Relaxed point defects in LaFeTeO6 (P312)

Each is one defect in a periodic cell, named by the atoms that it adds and removes. Nearby atoms may have rearranged, and its site needn't be the most stable one. Unless it was free, the lattice is the bulk crystal's, which may come from another functional.

One Te vacancy (Fe8La8O48Te7), relaxed in r2SCAN+U:
71
Lattice="-5.2191 -9.0397 0 0 18.0793 0 -5.2191 0 -10.3879" pbc="T T T"
La -7.891 -4.354 -10.373
O -7.379 10.063 -9.133
O -8.906 -5.802 -8.958
O -9.077 -2.652 -8.967
O -6.349 -1.851 -8.966
O -6.146 1.587 -9.013
O -8.561 0.148 -8.924
O -8.73 2.93 -8.851
O -8.976 6.382 -8.864
O -8.334 9.348 -8.858
O -5.989 4.626 -8.813
O -6.359 7.394 -8.814
O -5.806 13.502 -8.773
Te -7.696 1.542 -7.925
Fe -5.011 3.089 -7.851
Te -5.353 6.115 -7.76
Te -5.312 15.122 -7.768
Fe -7.945 -1.469 -7.724
Fe -5.012 12.18 -7.618
Fe -7.905 7.608 -7.461
O -6.947 -2.968 -6.758
O -4.567 -1.505 -6.769
O -7.121 0.1 -6.795
O -6.73 2.809 -6.842
O -4.574 4.78 -6.674
O -4.463 7.502 -6.744
O -4.025 10.849 -6.729
O -6.374 11.791 -6.671
O -4.155 2.177 -6.594
O -6.925 6.124 -6.642
O -4.429 13.815 -6.649
O -7.42 8.889 -6.321
La -7.892 -4.892 -5.372
La -4.988 0.398 -5.331
La -5.421 9.27 -5.29
La -7.738 4.302 -5.173
O -3.536 15.095 -3.763
O -5.95 -4.493 -3.73
O -5.991 -1.659 -3.747
O -6.375 1.752 -3.716
O -3.707 2.704 -3.662
O -5.904 4.596 -3.664
O -3.527 6.038 -3.722
O -6.005 7.387 -3.713
O -3.327 9.073 -3.706
O -3.679 11.772 -3.676
O -6.41 -7.333 -3.633
O -3.334 0.044 -3.602
Fe -2.511 7.523 -2.778
Te -5.169 -3.062 -2.736
Fe -2.527 -1.552 -2.748
Te -5.116 6.026 -2.656
Te -2.705 10.507 -2.584
Fe -5.321 -6.049 -2.528
Te -2.739 1.516 -2.501
Fe -5.349 3.008 -2.494
O -4.565 -4.493 -1.566
O -4.136 -1.876 -1.572
O -2.023 0.058 -1.464
O -1.85 2.863 -1.456
O -4.568 4.563 -1.495
O -1.445 6.268 -1.528
O -4.135 7.253 -1.531
O -1.903 9.098 -1.542
O -4.305 10.56 -1.498
O -1.851 11.871 -1.484
O -1.449 15.33 -1.521
O -4.338 1.575 -1.436
La -5.125 -0.401 -0.145
La -0.159 17.854 -0.136
La -2.637 4.771 -0.007
